Relaxed structures from a DFT study of the reaction O-SiH3* + H2O → O-SiH2(OH)* + H2 (co-reactant's ligand exchange; following O-H* + SiH3(NiPr2) → O-SiH3* + HNiPr2; the grafted Si is bonded to one O of the surface) on amorphous InGaZnO4 with 6.9 OH per nm²

They can include metastable forms and reference structures, such as a clean host or a free molecule. Learned potentials proposed many of the starting structures, and made any amorphous part.

A slab (Ga12H16In12O56SiZn12), relaxed in r2SCAN+rVV10 with the first 49 atoms held:
109
Lattice="10.829 0 0 0.3179 10.7511 0 0 0 27.5" pbc="T T F"
H 6.159 1.301 6.038
H 9.985 6.903 6
O 6.706 1.677 6.732
H 1.831 8.44 6.737
O 10.09 6.826 6.95
O 8.868 9.608 7.05
H 6.772 5.285 7.134
O 2.513 8.651 7.381
H 3.297 10.146 7.561
Zn 3.717 7.121 7.902
Zn 6.086 3.032 8.03
O 6.423 4.947 7.963
O 2.601 5.678 8.016
In 7.698 0.346 8.124
Zn 0.766 6.134 8.088
Ga 9.493 8.29 8.071
O 3.888 10.652 8.162
O 5.386 7.717 8.442
O 4.489 2.702 9.114
O 0.259 7.92 9.051
O 1.716 3.176 9.243
Zn 1.709 9.127 9.236
Ga 4.83 9.322 9.173
O 7.258 2.042 9.269
In 2.622 1.39 9.402
H 9.552 5.044 9.396
O 10.501 5.272 9.447
O 6.345 10.305 9.376
O 8.415 7.617 9.45
In 3.377 4.463 9.578
In 6.727 6.307 9.645
O 9.246 10.389 9.787
O 0.994 0.127 9.881
O 3.435 8.629 10.243
In 5.629 1.426 10.6
O 8.09 4.944 10.619
O 4.987 5.459 10.582
Ga 10.218 0.599 10.681
O 9.913 2.411 10.734
Zn 8.079 2.971 10.749
In 10.23 7.105 10.838
In 7.68 9.351 10.783
In 0.573 3.853 10.89
O 3.678 0.929 11.12
O 2.184 5.177 11.183
Zn 4.381 7.154 11.381
O 6.287 7.765 11.385
O 6.467 2.804 11.964
Zn 2.419 8.977 11.968
O 6.605 0.097 11.938
O 0.577 8.486 11.891
O 1.551 2.361 12.111
O 10.392 5.527 12.217
Zn 5.685 4.586 12.291
Ga 8.663 4.983 12.444
O 8.786 8.325 12.389
O 9.992 0.34 12.518
Ga 2.884 1.161 12.855
O 3.301 7.293 12.916
Ga 7.145 7.595 13.147
Ga 10.272 9.333 13.071
O 8.882 3.267 13.164
O 7.161 5.739 13.211
In 2.261 5.443 13.271
O 3.028 10.087 13.346
In 10.752 2.178 13.413
In 6.551 1.274 13.557
O 4.289 4.636 13.736
O 4.452 1.631 13.839
O 5.98 8.688 14.116
Zn 4.074 8.528 14.233
O 1.628 1.356 14.456
O 0.961 4.088 14.499
Ga 4.698 3.171 14.774
O 1.259 6.629 14.81
O 10.798 9.614 14.818
O 7.578 0.072 14.895
H 4.676 5.755 14.861
O 6.577 2.937 15.027
Ga 8.383 3.314 14.969
O 8.274 7.851 15.11
Zn 1.859 10.308 15.144
H 1.8 7.306 15.274
O 9.777 2.154 15.448
O 9.104 4.925 15.396
Ga 7.098 9.283 15.462
O 4.742 6.44 15.591
Ga 10.985 5.374 15.697
Zn 9.295 0.351 15.758
O 2.809 8.708 15.757
In 1.417 2.584 16.087
Ga 8.381 6.392 16.231
Zn 10.225 8.429 16.202
O 3.557 3.104 16.253
H 3.186 8.728 16.641
H 3.745 3.783 16.916
O 10.129 6.688 16.866
O 1.268 0.701 16.991
Si 5.333 6.197 17.088
O 0.887 4.331 17.158
O 6.926 6.032 17.211
O 6.727 9.481 17.216
O 9.691 9.961 17.32
H 6.239 8.758 17.621
H 0.605 0.486 17.657
H 4.715 4.988 17.713
H 8.817 9.846 17.722
H 4.87 7.387 17.857
H 0.392 4.384 17.98
